Relaxed structures: Cmcm Zr3AlN(010) on Im-3m Li(110)

5 cells of Zr3AlN(010) on 18 of Li(110), with [001] along [1-1-1]; the film is strained by +1.3% and +0.5% in the plane and −0.5% along its normal. The learned potential PET-MAD placed the film on the substrate, for up to three pairs of terminations. DFT then relaxed up to 6 Å on each side of the interface, with the rest of the substrate held and the rest of the film rigid, and the same atoms of each slab alone.

The interface (20 Al, 90 Li, 20 N and 60 Zr atoms), relaxed in r2SCAN+rVV10:
190
Lattice="-9.0254 0 0 0 -17.0185 0 0 0 34.56" pbc="T T F"
Li -6.026 -17.002 6.788
Li -3.017 -17.002 6.788
Li -0.009 -17.002 6.788
Li -7.028 -14.165 6.788
Li -4.02 -14.165 6.788
Li -1.012 -14.165 6.788
Li -8.031 -11.329 6.788
Li -5.023 -11.329 6.788
Li -2.014 -11.329 6.788
Li -6.026 -8.492 6.788
Li -3.017 -8.492 6.788
Li -0.009 -8.492 6.788
Li -7.028 -5.656 6.788
Li -4.02 -5.656 6.788
Li -1.012 -5.656 6.788
Li -8.031 -2.82 6.788
Li -5.023 -2.82 6.788
Li -2.014 -2.82 6.788
Li -8.018 -15.597 9.149
Li -5.009 -15.597 9.149
Li -2.001 -15.597 9.149
Li -9.021 -12.761 9.149
Li -6.012 -12.761 9.149
Li -3.004 -12.761 9.149
Li -7.015 -9.924 9.149
Li -4.006 -9.924 9.149
Li -0.998 -9.924 9.149
Li -8.018 -7.088 9.149
Li -5.009 -7.088 9.149
Li -2.001 -7.088 9.149
Li -9.021 -4.252 9.149
Li -6.012 -4.252 9.149
Li -3.004 -4.252 9.149
Li -7.015 -1.415 9.149
Li -4.006 -1.415 9.149
Li -0.998 -1.415 9.149
Li -7.02 -14.182 11.564
Li -4.011 -14.182 11.564
Li -1.003 -14.182 11.564
Li -8.023 -11.346 11.564
Li -5.014 -11.346 11.564
Li -2.006 -11.346 11.564
Li -6.017 -8.509 11.564
Li -3.009 -8.509 11.564
Li 0 -8.509 11.564
Li -7.02 -5.673 11.564
Li -4.011 -5.673 11.564
Li -1.003 -5.673 11.564
Li -8.023 -2.836 11.564
Li -5.014 -2.836 11.564
Li -2.006 -2.836 11.564
Li -6.017 0 11.564
Li -3.009 0 11.564
Li 0 0 11.564
Li -6.976 -9.94 13.72
Li -5.163 -15.475 13.809
Li -8.761 -4.466 13.799
Li -8.165 -15.478 13.873
Li -5.586 -12.564 13.895
Li -8.366 -7.351 13.898
Li -5.756 -4.504 13.879
Li -6.949 -1.486 13.885
Li -0.815 -1.511 13.895
Li -4.056 -1.437 13.889
Li -8.797 -12.517 13.962
Li -5.088 -7.447 13.95
Li -3.766 -10.181 14.095
Li -1.148 -9.79 14.151
Li -2.603 -13.251 14.577
Li -2.282 -6.741 14.608
Li -2.309 -16.253 14.876
Li -2.562 -3.74 14.864
Li -6.954 -13.466 15.933
Li -6.909 -6.571 15.929
Li -5.76 -16.963 16.037
Li -8.102 -3.062 16.041
Li -5.672 -10.007 16.134
Li -8.363 -16.992 16.178
Li -8.218 -10.041 16.15
Li -5.501 -3.027 16.18
Li -0.488 -14.772 16.611
Li -4.355 -5.251 16.617
Li -4.334 -14.892 16.663
Li -0.511 -5.134 16.659
Li -4.164 -11.913 16.778
Li -0.736 -11.89 16.788
Li -4.123 -8.142 16.771
Li -0.653 -8.101 16.772
Li -1.045 -1.593 16.94
Li -3.792 -1.417 16.942
Al -2.414 -10 17.816
Al -6.932 -4.834 17.847
Al -2.35 -16.452 17.864
Al -6.934 -15.199 17.851
Al -2.432 -13.564 17.938
Al -6.936 -11.709 17.877
Al -6.929 -8.325 17.873
Al -2.411 -6.48 17.932
Al -2.489 -3.578 17.863
Al -6.932 -1.502 17.906
Zr -8.802 -16.811 19.322
Zr -5.046 -16.81 19.304
Zr -8.771 -13.435 19.315
Zr -5.103 -13.435 19.316
Zr -8.802 -10.013 19.302
Zr -5.061 -10.015 19.3
Zr -8.762 -6.596 19.315
Zr -5.093 -6.597 19.314
Zr -8.817 -3.22 19.303
Zr -5.064 -3.219 19.321
Zr -2.42 -1.505 20.145
Zr -2.42 -11.741 20.208
Zr -2.419 -8.286 20.216
Zr -2.419 -15.097 20.348
Zr -2.42 -4.937 20.344
N -4.688 -15.12 20.75
N -4.677 -11.72 20.723
N -0.163 -11.719 20.722
N -4.676 -8.312 20.722
N -0.161 -8.31 20.725
N -0.151 -4.911 20.748
N -4.666 -1.505 20.723
N -0.173 -1.508 20.723
N -0.15 -15.118 20.756
N -4.689 -4.913 20.755
Zr -6.93 -15.13 21.288
Zr -6.933 -11.714 21.273
Zr -6.931 -8.317 21.273
Zr -6.934 -4.902 21.287
Zr -6.932 -1.506 21.257
Zr -4.305 -16.838 22.197
Zr -0.533 -16.837 22.203
Zr -4.314 -13.408 22.205
Zr -0.523 -13.406 22.206
Zr -4.298 -10.016 22.187
Zr -0.541 -10.015 22.188
Zr -4.316 -6.624 22.206
Zr -0.524 -6.621 22.205
Zr -4.306 -3.193 22.202
Zr -0.534 -3.193 22.196
Al -2.419 -15.12 23.541
Al -2.419 -11.716 23.541
Al -2.419 -8.312 23.541
Al -2.419 -4.909 23.541
Al -2.419 -1.505 23.541
Al -6.932 -16.824 23.606
Al -6.932 -13.421 23.606
Al -6.932 -10.017 23.606
Al -6.932 -6.613 23.606
Al -6.932 -3.209 23.606
Zr -8.788 -15.121 25.034
Zr -5.078 -15.124 25.033
Zr -8.788 -11.718 25.034
Zr -5.078 -11.72 25.033
Zr -8.788 -8.314 25.034
Zr -5.078 -8.316 25.033
Zr -8.788 -4.91 25.034
Zr -5.078 -4.913 25.033
Zr -8.788 -1.507 25.034
Zr -5.078 -1.509 25.033
Zr -2.418 -16.823 25.791
Zr -2.418 -13.419 25.791
Zr -2.418 -10.015 25.791
Zr -2.418 -6.612 25.791
Zr -2.418 -3.208 25.791
N -4.606 -16.824 26.508
N -0.234 -16.822 26.508
N -4.606 -13.421 26.508
N -0.234 -13.418 26.508
N -4.606 -10.017 26.508
N -0.234 -10.014 26.508
N -4.606 -6.613 26.508
N -0.234 -6.61 26.508
N -4.606 -3.209 26.508
N -0.234 -3.207 26.508
Zr -6.935 -16.826 26.97
Zr -6.935 -13.422 26.97
Zr -6.935 -10.018 26.97
Zr -6.935 -6.615 26.97
Zr -6.935 -3.211 26.97
Zr -4.078 -15.121 27.822
Zr -0.767 -15.118 27.822
Zr -4.078 -11.717 27.822
Zr -0.767 -11.714 27.822
Zr -4.078 -8.313 27.822
Zr -0.767 -8.31 27.822
Zr -4.078 -4.91 27.822
Zr -0.767 -4.907 27.822
Zr -4.078 -1.506 27.822
Zr -0.767 -1.503 27.822

The strained slab of Cmcm Zr3AlN(010) alone (20 Al, 20 N and 60 Zr atoms), relaxed in r2SCAN+rVV10:
100
Lattice="-9.0254 0 0 0 -17.0185 0 0 0 23.04" pbc="T T F"
Al -6.928 -15.121 6.546
Al -6.928 -11.716 6.542
Al -6.929 -8.323 6.545
Al -6.928 -4.903 6.544
Al -6.928 -1.517 6.543
Al -2.416 -16.906 6.764
Al -2.415 -13.329 6.764
Al -2.417 -10.085 6.766
Al -2.416 -6.587 6.763
Al -2.416 -3.177 6.769
Zr -8.772 -16.83 7.956
Zr -5.086 -16.83 7.957
Zr -8.774 -13.416 7.956
Zr -5.082 -13.416 7.957
Zr -8.779 -10.021 7.956
Zr -5.08 -10.02 7.958
Zr -8.769 -6.613 7.956
Zr -5.089 -6.612 7.957
Zr -8.78 -3.209 7.958
Zr -5.077 -3.208 7.959
Zr -2.416 -15.118 8.931
Zr -2.416 -11.711 9.008
Zr -2.416 -8.329 8.951
Zr -2.416 -4.893 8.972
Zr -2.416 -1.523 8.999
N -4.682 -15.123 9.382
N -0.15 -15.123 9.381
N -4.688 -11.719 9.397
N -0.144 -11.719 9.396
N -4.684 -8.315 9.386
N -0.148 -8.315 9.385
N -4.685 -4.912 9.39
N -0.147 -4.912 9.389
N -4.687 -1.507 9.395
N -0.145 -1.507 9.395
Zr -6.929 -15.123 9.939
Zr -6.929 -11.719 9.941
Zr -6.929 -8.315 9.941
Zr -6.929 -4.912 9.941
Zr -6.929 -1.509 9.941
Zr -4.31 -16.819 10.864
Zr -0.521 -16.819 10.863
Zr -4.311 -13.426 10.866
Zr -0.52 -13.426 10.865
Zr -4.314 -10.012 10.87
Zr -0.517 -10.012 10.869
Zr -4.308 -6.614 10.862
Zr -0.523 -6.614 10.861
Zr -4.316 -3.211 10.872
Zr -0.516 -3.211 10.871
Al -2.415 -15.12 12.204
Al -2.415 -11.717 12.204
Al -2.415 -8.313 12.204
Al -2.415 -4.91 12.204
Al -2.415 -1.506 12.204
Al -6.928 -16.825 12.269
Al -6.928 -13.421 12.269
Al -6.928 -10.018 12.269
Al -6.928 -6.614 12.269
Al -6.928 -3.21 12.269
Zr -8.784 -15.122 13.697
Zr -5.074 -15.125 13.696
Zr -8.784 -11.719 13.697
Zr -5.074 -11.721 13.696
Zr -8.784 -8.315 13.697
Zr -5.074 -8.317 13.696
Zr -8.784 -4.911 13.697
Zr -5.074 -4.914 13.696
Zr -8.784 -1.508 13.697
Zr -5.074 -1.51 13.696
Zr -2.414 -16.824 14.454
Zr -2.414 -13.42 14.454
Zr -2.414 -10.016 14.454
Zr -2.414 -6.613 14.454
Zr -2.414 -3.209 14.454
N -4.603 -16.825 15.171
N -0.231 -16.822 15.17
N -4.603 -13.421 15.171
N -0.231 -13.419 15.17
N -4.603 -10.018 15.171
N -0.231 -10.015 15.17
N -4.603 -6.614 15.171
N -0.231 -6.611 15.17
N -4.603 -3.21 15.171
N -0.231 -3.208 15.17
Zr -6.932 -16.827 15.633
Zr -6.932 -13.423 15.633
Zr -6.932 -10.019 15.633
Zr -6.932 -6.616 15.633
Zr -6.932 -3.212 15.633
Zr -4.074 -15.122 16.485
Zr -0.763 -15.119 16.485
Zr -4.074 -11.718 16.485
Zr -0.763 -11.715 16.485
Zr -4.074 -8.314 16.485
Zr -0.763 -8.311 16.485
Zr -4.074 -4.911 16.485
Zr -0.763 -4.907 16.485
Zr -4.074 -1.507 16.485
Zr -0.763 -1.504 16.485

The interface (20 Al, 90 Li, 20 N and 60 Zr atoms), relaxed in r2SCAN+rVV10:
190
Lattice="-9.0254 0 0 0 -17.0185 0 0 0 35.84" pbc="T T F"
Li -6.026 -17.002 6.763
Li -3.017 -17.002 6.763
Li -0.009 -17.002 6.763
Li -7.028 -14.165 6.763
Li -4.02 -14.165 6.763
Li -1.012 -14.165 6.763
Li -8.031 -11.329 6.763
Li -5.023 -11.329 6.763
Li -2.014 -11.329 6.763
Li -6.026 -8.492 6.763
Li -3.017 -8.492 6.763
Li -0.009 -8.492 6.763
Li -7.028 -5.656 6.763
Li -4.02 -5.656 6.763
Li -1.012 -5.656 6.763
Li -8.031 -2.82 6.763
Li -5.023 -2.82 6.763
Li -2.014 -2.82 6.763
Li -8.018 -15.597 9.124
Li -5.009 -15.597 9.124
Li -2.001 -15.597 9.124
Li -9.021 -12.761 9.124
Li -6.012 -12.761 9.124
Li -3.004 -12.761 9.124
Li -7.015 -9.924 9.124
Li -4.006 -9.924 9.124
Li -0.998 -9.924 9.124
Li -8.018 -7.088 9.124
Li -5.009 -7.088 9.124
Li -2.001 -7.088 9.124
Li -9.021 -4.252 9.124
Li -6.012 -4.252 9.124
Li -3.004 -4.252 9.124
Li -7.015 -1.415 9.124
Li -4.006 -1.415 9.124
Li -0.998 -1.415 9.124
Li -7.02 -14.182 11.54
Li -4.011 -14.182 11.54
Li -1.003 -14.182 11.54
Li -8.023 -11.346 11.54
Li -5.014 -11.346 11.54
Li -2.006 -11.346 11.54
Li -6.017 -8.509 11.54
Li -3.009 -8.509 11.54
Li 0 -8.509 11.54
Li -7.02 -5.673 11.54
Li -4.011 -5.673 11.54
Li -1.003 -5.673 11.54
Li -8.023 -2.836 11.54
Li -5.014 -2.836 11.54
Li -2.006 -2.836 11.54
Li -6.017 0 11.54
Li -3.009 0 11.54
Li 0 0 11.54
Li -7.814 -6.764 13.717
Li -1.195 -1.743 13.746
Li -7.051 -9.619 13.777
Li -1.885 -7.119 13.824
Li -2.251 -15.906 13.926
Li -8.249 -15.599 13.891
Li -8.951 -12.774 13.882
Li -5.877 -12.562 13.886
Li -6.082 -4.132 13.912
Li -5.132 -15.461 13.985
Li -3.012 -12.903 13.957
Li -0.817 -9.895 14.033
Li -3.22 -4.258 14.014
Li -3.99 -10.014 14.082
Li -4.787 -7.092 14.119
Li -7.358 -1.448 14.09
Li -4.236 -1.349 14.065
Li -0.008 -4.238 14.87
Li -8.846 -7.595 15.815
Li -7.384 -11.292 15.938
Li -0.579 -0.397 15.92
Li -1.304 -14.435 16.041
Li -7.066 -14.036 16.044
Li -6.509 -16.666 16.232
Li -1.623 -11.665 16.151
Li -2.158 -5.813 16.321
Li -6.333 -5.746 16.258
Li -2.418 -9.006 16.421
Li -6.127 -8.929 16.374
Li -2.364 -2.536 16.412
Li -5.846 -2.439 16.511
Li -4.197 -14.081 17.102
Li -3.82 -0.043 17.076
Li -4.371 -11.197 17.187
Al -8.639 -2.541 17.283
Al -8.778 -9.517 17.429
Li -4.232 -7.308 17.375
Al -8.72 -5.578 17.42
Li -4.196 -4.346 17.366
Al -8.661 -15.759 17.639
Al -8.747 -12.733 17.682
Zr -6.979 -7.501 18.983
Zr -1.454 -7.498 18.987
Zr -6.886 -4.096 19.047
Zr -1.503 -4.084 19.031
Zr -6.94 -0.702 19.021
Zr -1.426 -0.693 19.014
Zr -6.772 -14.297 19.082
Zr -1.617 -14.309 19.083
Zr -6.884 -10.939 19.058
Zr -1.573 -10.941 19.075
Zr -4.215 -9.197 19.9
Zr -4.192 -2.37 19.872
Zr -4.195 -16.029 20.011
Zr -4.202 -5.815 19.954
Zr -4.209 -12.603 20.057
N -6.443 -16.028 20.44
N -1.943 -16.035 20.446
N -6.48 -9.199 20.402
N -1.953 -9.194 20.409
N -6.474 -5.811 20.411
N -1.932 -5.798 20.407
N -6.457 -2.395 20.418
N -1.923 -2.386 20.409
N -6.451 -12.6 20.484
N -1.966 -12.617 20.484
Zr -8.704 -16 20.957
Zr -8.721 -12.622 20.959
Zr -8.726 -9.221 20.964
Zr -8.718 -5.797 20.973
Zr -8.706 -2.397 20.991
Zr -6.073 -14.318 21.937
Zr -2.329 -14.321 21.938
Zr -6.072 -10.888 21.912
Zr -2.343 -10.89 21.92
Zr -6.071 -7.506 21.864
Zr -2.34 -7.502 21.867
Zr -6.052 -4.098 21.889
Zr -2.346 -4.092 21.882
Zr -6.059 -0.71 21.889
Zr -2.333 -0.71 21.884
Al -4.202 -16.012 23.32
Al -8.715 -14.312 23.273
Al -4.202 -12.608 23.32
Al -8.715 -10.909 23.273
Al -4.202 -9.204 23.32
Al -8.715 -7.505 23.273
Al -4.202 -5.801 23.32
Al -8.715 -4.101 23.273
Al -4.202 -2.397 23.32
Al -8.715 -0.698 23.273
Zr -6.847 -16.015 24.711
Zr -1.559 -16.014 24.714
Zr -6.847 -12.611 24.711
Zr -1.559 -12.61 24.714
Zr -6.847 -9.207 24.711
Zr -1.559 -9.206 24.714
Zr -6.847 -5.804 24.711
Zr -1.559 -5.803 24.714
Zr -6.847 -2.4 24.711
Zr -1.559 -2.399 24.714
Zr -4.2 -14.313 25.592
Zr -4.2 -10.91 25.592
Zr -4.2 -7.506 25.592
Zr -4.2 -4.102 25.592
Zr -4.2 -0.699 25.592
N -6.442 -14.313 26.166
N -1.966 -14.312 26.166
N -6.442 -10.909 26.166
N -1.966 -10.909 26.166
N -6.442 -7.506 26.166
N -1.966 -7.505 26.166
N -6.442 -4.102 26.166
N -1.966 -4.101 26.166
N -6.442 -0.698 26.166
N -1.966 -0.698 26.166
Zr -8.716 -14.314 26.616
Zr -8.716 -10.91 26.616
Zr -8.716 -7.506 26.616
Zr -8.716 -4.103 26.616
Zr -8.716 -0.699 26.616
Zr -5.993 -16.016 27.58
Zr -2.415 -16.014 27.582
Zr -5.993 -12.613 27.58
Zr -2.415 -12.61 27.582
Zr -5.993 -9.209 27.58
Zr -2.415 -9.207 27.582
Zr -5.993 -5.805 27.58
Zr -2.415 -5.803 27.582
Zr -5.993 -2.402 27.58
Zr -2.415 -2.399 27.582
Al -4.206 -14.313 29.13
Al -4.206 -10.91 29.13
Al -4.206 -7.506 29.13
Al -4.206 -4.102 29.13
Al -4.206 -0.699 29.13

The strained slab of Cmcm Zr3AlN(010) alone (20 Al, 20 N and 60 Zr atoms), relaxed in r2SCAN+rVV10:
100
Lattice="-9.0254 0 0 0 -17.0185 0 0 0 25.6" pbc="T T F"
Al -8.709 -16.009 7.064
Al -8.709 -12.605 7.062
Al -8.709 -9.197 7.064
Al -8.709 -5.801 7.063
Al -8.709 -2.39 7.063
Zr -6.891 -14.306 8.525
Zr -1.501 -14.306 8.525
Zr -6.892 -10.902 8.525
Zr -1.5 -10.902 8.525
Zr -6.889 -7.498 8.526
Zr -1.503 -7.498 8.526
Zr -6.893 -4.095 8.525
Zr -1.499 -4.095 8.525
Zr -6.89 -0.691 8.525
Zr -1.502 -0.691 8.526
Zr -4.196 -16.007 9.554
Zr -4.196 -12.603 9.553
Zr -4.196 -9.2 9.554
Zr -4.196 -5.796 9.554
Zr -4.196 -2.393 9.554
N -6.451 -16.007 9.919
N -1.942 -16.007 9.919
N -6.451 -12.604 9.918
N -1.942 -12.603 9.919
N -6.451 -9.2 9.919
N -1.942 -9.2 9.919
N -6.451 -5.796 9.919
N -1.942 -5.796 9.919
N -6.451 -2.393 9.919
N -1.942 -2.393 9.919
Zr -8.709 -16.008 10.462
Zr -8.709 -12.604 10.462
Zr -8.709 -9.2 10.462
Zr -8.709 -5.797 10.462
Zr -8.709 -2.392 10.462
Zr -6.062 -14.305 11.422
Zr -2.33 -14.305 11.422
Zr -6.062 -10.902 11.422
Zr -2.33 -10.902 11.422
Zr -6.062 -7.498 11.423
Zr -2.33 -7.498 11.423
Zr -6.062 -4.094 11.422
Zr -2.33 -4.094 11.422
Zr -6.062 -0.691 11.422
Zr -2.33 -0.691 11.423
Al -4.196 -16.006 12.82
Al -8.709 -14.306 12.773
Al -4.196 -12.602 12.82
Al -8.709 -10.903 12.773
Al -4.196 -9.198 12.82
Al -8.709 -7.499 12.773
Al -4.196 -5.795 12.82
Al -8.709 -4.095 12.773
Al -4.196 -2.391 12.82
Al -8.709 -0.692 12.773
Zr -6.841 -16.009 14.211
Zr -1.553 -16.008 14.214
Zr -6.841 -12.605 14.211
Zr -1.553 -12.604 14.214
Zr -6.841 -9.201 14.211
Zr -1.553 -9.2 14.214
Zr -6.841 -5.798 14.211
Zr -1.553 -5.797 14.214
Zr -6.841 -2.394 14.211
Zr -1.553 -2.393 14.214
Zr -4.195 -14.307 15.092
Zr -4.195 -10.904 15.092
Zr -4.195 -7.5 15.092
Zr -4.195 -4.096 15.092
Zr -4.195 -0.693 15.092
N -6.436 -14.307 15.666
N -1.96 -14.306 15.666
N -6.436 -10.903 15.666
N -1.96 -10.903 15.666
N -6.436 -7.5 15.666
N -1.96 -7.499 15.666
N -6.436 -4.096 15.666
N -1.96 -4.095 15.666
N -6.436 -0.692 15.666
N -1.96 -0.692 15.666
Zr -8.71 -14.308 16.116
Zr -8.71 -10.904 16.116
Zr -8.71 -7.5 16.116
Zr -8.71 -4.097 16.116
Zr -8.71 -0.693 16.116
Zr -5.987 -16.01 17.081
Zr -2.409 -16.008 17.083
Zr -5.987 -12.607 17.081
Zr -2.409 -12.604 17.083
Zr -5.987 -9.203 17.081
Zr -2.409 -9.2 17.083
Zr -5.987 -5.799 17.081
Zr -2.409 -5.797 17.083
Zr -5.987 -2.396 17.081
Zr -2.409 -2.393 17.083
Al -4.2 -14.307 18.63
Al -4.2 -10.903 18.63
Al -4.2 -7.5 18.63
Al -4.2 -4.096 18.63
Al -4.2 -0.692 18.63

The interface (20 Al, 90 Li, 20 N and 60 Zr atoms), relaxed in r2SCAN+rVV10:
190
Lattice="-9.0254 0 0 0 -17.0185 0 0 0 35.84" pbc="T T F"
Li -6.026 -17.002 7.011
Li -3.017 -17.002 7.011
Li -0.009 -17.002 7.011
Li -7.028 -14.165 7.011
Li -4.02 -14.165 7.011
Li -1.012 -14.165 7.011
Li -8.031 -11.329 7.011
Li -5.023 -11.329 7.011
Li -2.014 -11.329 7.011
Li -6.026 -8.492 7.011
Li -3.017 -8.492 7.011
Li -0.009 -8.492 7.011
Li -7.028 -5.656 7.011
Li -4.02 -5.656 7.011
Li -1.012 -5.656 7.011
Li -8.031 -2.82 7.011
Li -5.023 -2.82 7.011
Li -2.014 -2.82 7.011
Li -8.018 -15.597 9.371
Li -5.009 -15.597 9.371
Li -2.001 -15.597 9.371
Li -9.021 -12.761 9.371
Li -6.012 -12.761 9.371
Li -3.004 -12.761 9.371
Li -7.015 -9.924 9.371
Li -4.006 -9.924 9.371
Li -0.998 -9.924 9.371
Li -8.018 -7.088 9.371
Li -5.009 -7.088 9.371
Li -2.001 -7.088 9.371
Li -9.021 -4.252 9.371
Li -6.012 -4.252 9.371
Li -3.004 -4.252 9.371
Li -7.015 -1.415 9.371
Li -4.006 -1.415 9.371
Li -0.998 -1.415 9.371
Li -7.02 -14.182 11.787
Li -4.011 -14.182 11.787
Li -1.003 -14.182 11.787
Li -8.023 -11.346 11.787
Li -5.014 -11.346 11.787
Li -2.006 -11.346 11.787
Li -6.017 -8.509 11.787
Li -3.009 -8.509 11.787
Li 0 -8.509 11.787
Li -7.02 -5.673 11.787
Li -4.011 -5.673 11.787
Li -1.003 -5.673 11.787
Li -8.023 -2.836 11.787
Li -5.014 -2.836 11.787
Li -2.006 -2.836 11.787
Li -6.017 0 11.787
Li -3.009 0 11.787
Li 0 0 11.787
Li -0.736 -9.887 14.015
Li -2.05 -6.99 13.998
Li -5.873 -4.368 14.022
Li -0.042 -4.256 14.018
Li -5.066 -15.621 14.106
Li -5.833 -12.704 14.121
Li -6.736 -9.725 14.116
Li -5.056 -7.134 14.093
Li -8.075 -6.998 14.067
Li -4.38 -1.518 14.095
Li -1.318 -1.53 14.155
Li -2.066 -15.671 14.286
Li -8.82 -12.78 14.252
Li -8.048 -15.75 14.356
Li -2.862 -12.822 14.459
Li -3.708 -9.952 14.602
Li -7.307 -1.635 14.739
Li -3.151 -4.249 15.13
Li -7.487 -10.957 16.308
Li -7.293 -4.244 16.307
Li -3.216 -0.518 16.343
Li -0.57 -8.433 16.397
Li -3.374 -7.473 16.381
Li -0.738 -5.897 16.369
Li -6.876 -14.067 16.47
Li -1.298 -11.146 16.55
Li -6.856 -7.367 16.455
Li -3.991 -14.67 16.64
Li -0.92 -3.235 16.612
Li -0.41 -0.349 16.637
Li -0.845 -14.25 16.672
Li -5.994 -16.801 16.858
Li -4.861 -12.068 17.032
Li -5.137 -2.537 17.102
Li -5.221 -9.316 17.201
Li -5.02 -5.488 17.196
Zr -8.046 -15.896 18.948
Zr -2.47 -15.918 18.946
Zr -8.063 -12.508 18.927
Zr -8.031 -9.106 18.936
Zr -2.519 -9.11 18.927
Zr -8.015 -5.707 18.936
Zr -2.497 -5.716 18.929
Zr -7.967 -2.298 18.891
Zr -2.53 -2.296 18.933
Zr -2.515 -12.538 18.956
Zr -5.262 -14.216 19.723
Zr -5.272 -10.815 19.822
Zr -5.26 -7.407 19.75
Zr -5.267 -4.008 19.822
Zr -5.256 -0.601 19.774
N -7.555 -14.206 20.279
N -2.976 -14.221 20.304
N -7.572 -10.812 20.283
N -2.977 -10.817 20.295
N -7.56 -7.409 20.286
N -2.961 -7.41 20.285
N -7.562 -3.991 20.277
N -2.969 -4.008 20.281
N -7.547 -0.597 20.28
N -2.962 -0.603 20.283
Zr -0.76 -10.808 20.942
Zr -0.751 -7.406 20.947
Zr -0.746 -3.998 20.923
Zr -0.741 -0.609 20.928
Zr -0.751 -14.214 20.95
Zr -7.119 -15.912 21.747
Zr -3.399 -15.919 21.75
Zr -7.129 -12.519 21.742
Zr -7.138 -2.298 21.747
Zr -3.398 -12.521 21.765
Zr -7.129 -9.106 21.752
Zr -3.392 -9.103 21.755
Zr -7.13 -5.709 21.752
Zr -3.392 -5.71 21.752
Zr -3.386 -2.299 21.755
Al -0.748 -15.924 23.201
Al -5.264 -14.217 23.174
Al -0.748 -12.508 23.206
Al -5.264 -10.809 23.167
Al -0.749 -9.112 23.206
Al -5.263 -7.406 23.169
Al -0.748 -5.697 23.2
Al -5.262 -4.003 23.163
Al -0.748 -2.303 23.199
Al -5.263 -0.602 23.168
Zr -7.889 -14.214 24.572
Zr -2.633 -14.213 24.573
Zr -7.889 -10.811 24.572
Zr -2.633 -10.81 24.573
Zr -7.889 -7.407 24.572
Zr -2.633 -7.406 24.573
Zr -7.889 -4.003 24.572
Zr -2.633 -4.002 24.573
Zr -7.889 -0.6 24.572
Zr -2.633 -0.599 24.573
Zr -5.258 -15.916 25.501
Zr -5.258 -12.513 25.501
Zr -5.258 -9.109 25.501
Zr -5.258 -5.705 25.501
Zr -5.258 -2.302 25.501
N -7.506 -15.917 26.03
N -3.015 -15.916 26.032
N -7.506 -12.514 26.03
N -3.015 -12.512 26.032
N -7.506 -9.11 26.03
N -3.015 -9.108 26.032
N -7.506 -5.706 26.03
N -3.015 -5.705 26.032
N -7.506 -2.303 26.03
N -3.015 -2.301 26.032
Zr -0.748 -15.916 26.488
Zr -0.748 -12.513 26.488
Zr -0.748 -9.109 26.488
Zr -0.748 -5.705 26.488
Zr -0.748 -2.301 26.488
Zr -7.122 -14.217 27.479
Zr -3.397 -14.213 27.481
Zr -7.122 -10.813 27.479
Zr -3.397 -10.81 27.481
Zr -7.122 -7.409 27.479
Zr -3.397 -7.406 27.481
Zr -7.122 -4.006 27.479
Zr -3.397 -4.002 27.481
Zr -7.122 -0.602 27.479
Zr -3.397 -0.599 27.481
Al -0.748 -14.212 28.737
Al -0.748 -10.809 28.737
Al -0.748 -7.405 28.737
Al -0.748 -4.001 28.737
Al -0.748 -0.598 28.737
Al -5.264 -15.918 28.884
Al -5.264 -12.515 28.884
Al -5.264 -9.111 28.884
Al -5.264 -5.707 28.884
Al -5.264 -2.304 28.884

The strained slab of Cmcm Zr3AlN(010) alone (20 Al, 20 N and 60 Zr atoms), relaxed in r2SCAN+rVV10:
100
Lattice="-9.0254 0 0 0 -17.0185 0 0 0 23.04" pbc="T T F"
Zr -8.058 -15.909 6.577
Zr -2.463 -15.909 6.577
Zr -8.058 -12.506 6.577
Zr -2.463 -12.506 6.577
Zr -8.058 -9.102 6.577
Zr -2.463 -9.102 6.577
Zr -8.058 -5.698 6.577
Zr -2.463 -5.698 6.577
Zr -8.058 -2.295 6.577
Zr -2.463 -2.295 6.577
Zr -5.26 -14.208 7.429
Zr -5.26 -10.804 7.429
Zr -5.26 -7.4 7.429
Zr -5.26 -3.997 7.429
Zr -5.26 -0.593 7.429
N -7.545 -14.208 7.868
N -2.976 -14.207 7.869
N -7.545 -10.804 7.868
N -2.976 -10.804 7.869
N -7.545 -7.4 7.868
N -2.976 -7.4 7.869
N -7.545 -3.997 7.868
N -2.976 -3.997 7.869
N -7.545 -0.593 7.868
N -2.976 -0.593 7.869
Zr -0.748 -14.208 8.511
Zr -0.748 -10.804 8.511
Zr -0.748 -7.4 8.511
Zr -0.748 -3.997 8.511
Zr -0.748 -0.593 8.511
Zr -7.125 -15.909 9.361
Zr -3.396 -15.909 9.361
Zr -7.125 -12.506 9.361
Zr -3.396 -12.506 9.361
Zr -7.125 -9.102 9.361
Zr -3.396 -9.102 9.361
Zr -7.125 -5.698 9.361
Zr -3.396 -5.698 9.361
Zr -7.125 -2.295 9.361
Zr -3.396 -2.295 9.361
Al -0.748 -15.909 10.79
Al -5.26 -14.208 10.766
Al -0.748 -12.506 10.79
Al -5.26 -10.804 10.766
Al -0.748 -9.102 10.79
Al -5.26 -7.4 10.767
Al -0.748 -5.698 10.79
Al -5.26 -3.997 10.767
Al -0.748 -2.295 10.79
Al -5.26 -0.593 10.766
Zr -7.888 -14.208 12.17
Zr -2.633 -14.207 12.171
Zr -7.888 -10.804 12.17
Zr -2.633 -10.803 12.171
Zr -7.888 -7.4 12.17
Zr -2.633 -7.399 12.171
Zr -7.888 -3.997 12.17
Zr -2.633 -3.996 12.171
Zr -7.888 -0.593 12.17
Zr -2.633 -0.592 12.171
Zr -5.257 -15.91 13.099
Zr -5.257 -12.506 13.099
Zr -5.257 -9.102 13.099
Zr -5.257 -5.699 13.099
Zr -5.257 -2.295 13.099
N -7.505 -15.911 13.628
N -3.014 -15.909 13.63
N -7.505 -12.507 13.628
N -3.014 -12.505 13.63
N -7.505 -9.103 13.628
N -3.014 -9.102 13.63
N -7.505 -5.699 13.628
N -3.014 -5.698 13.63
N -7.505 -2.296 13.628
N -3.014 -2.294 13.63
Zr -0.748 -15.91 14.086
Zr -0.748 -12.506 14.086
Zr -0.748 -9.102 14.086
Zr -0.748 -5.699 14.086
Zr -0.748 -2.295 14.086
Zr -7.122 -14.21 15.077
Zr -3.396 -14.207 15.079
Zr -7.122 -10.806 15.077
Zr -3.396 -10.803 15.079
Zr -7.122 -7.403 15.077
Zr -3.396 -7.399 15.079
Zr -7.122 -3.999 15.077
Zr -3.396 -3.996 15.079
Zr -7.122 -0.595 15.077
Zr -3.396 -0.592 15.079
Al -0.747 -14.206 16.335
Al -0.747 -10.802 16.335
Al -0.747 -7.398 16.335
Al -0.747 -3.994 16.335
Al -0.747 -0.591 16.335
Al -5.263 -15.912 16.482
Al -5.263 -12.508 16.482
Al -5.263 -9.104 16.482
Al -5.263 -5.701 16.482
Al -5.263 -2.297 16.482
